Relaxed surfaces of Ge4Zr4AsSb3 (P4mm)

Miller indices refer to the conventional cell with roughly a = 5.4 Å, c = 8.6 Å. A slab's termination, or an adsorbate's site, needn't be the most stable one. Unless it was free, the lattice is the bulk crystal's, which may come from another functional.

A (001) slab (2 As, 8 Ge, 6 Sb and 8 Zr atoms), relaxed in r2SCAN with the first 8 atoms held:
24
Lattice="5.3536 0 0 0 5.3536 0 0 0 30.414" pbc="T T F"
Zr 2.677 2.677 13.025
Zr 0 0 13.081
Sb 2.677 0 14.267
Sb 0 2.677 14.267
Sb 2.677 2.677 16.147
As 0 0 16.265
Zr 2.677 0 17.322
Zr 0 2.677 17.322
Sb 2.677 2.677 7.432
As 0 0 8.06
Zr 2.677 0 8.658
Zr 0 2.677 8.658
Ge 1.34 1.34 10.897
Ge 4.014 1.34 10.897
Ge 1.34 4.014 10.897
Ge 4.014 4.014 10.897
Ge 1.337 1.337 19.508
Ge 4.016 1.337 19.508
Ge 1.337 4.016 19.508
Ge 4.016 4.016 19.508
Zr 0 0 21.724
Zr 2.677 2.677 21.712
Sb 2.677 0 22.843
Sb 0 2.677 22.843
